Relaxed structures from a DFT study of a free-standing (001) film of 6 cation layers cut from polar orthorhombic (Pca21) Hf0.5Zr0.5O2; polar axis c, Hf and Zr in alternate planes, with 2 × (O replaced by 2 F) on each face per 26 Å² cell, faces named by its polarization as cut

They can include metastable forms, forms that only their symmetry keeps from distorting, and reference structures, such as a clean host or a free molecule. Many lattices were held, and may come from another functional. Learned potentials proposed many of the starting structures, and made any amorphous part.

A film (8 F, 6 Hf, 20 O and 6 Zr atoms), relaxed in r2SCAN+rVV10:
40
Lattice="5.0381 0 0 -0.0016 5.2489 0 0 0 29.6" pbc="T T F"
F 2.281 0.253 7.014
F 2.764 2.907 7.009
F 0.202 2.437 7.548
F 4.885 5.045 7.549
Zr 3.586 1.349 8.24
Hf 1.476 3.973 8.25
O 2.276 2.387 9.372
O 2.78 5.006 9.388
O 0.314 3.886 9.947
O 4.732 1.257 9.957
Zr 1.08 2.247 11.061
Hf 3.988 4.875 11.064
O 2.521 0.98 11.994
O 2.56 3.625 11.987
O 0.038 0.832 12.463
O 0.004 3.476 12.462
Zr 3.597 2.211 13.39
Hf 1.473 4.834 13.385
O 2.839 0.562 14.509
O 2.202 3.191 14.482
O 4.722 2.149 15.117
O 0.319 4.778 15.092
Hf 3.993 0.505 16.214
Zr 1.077 3.129 16.21
O 2.523 1.862 17.138
O 2.557 4.506 17.137
O 0.042 1.714 17.613
O 0 4.359 17.605
Hf 1.47 0.463 18.535
Zr 3.599 3.09 18.539
O 2.211 4.08 19.642
O 2.834 1.451 19.653
O 0.264 0.333 20.212
O 4.795 2.951 20.228
Hf 3.997 1.364 21.35
Zr 1.066 3.989 21.36
F 2.368 0.292 22.051
F 2.72 2.899 22.05
F 0.245 2.43 22.591
F 4.799 5.084 22.585
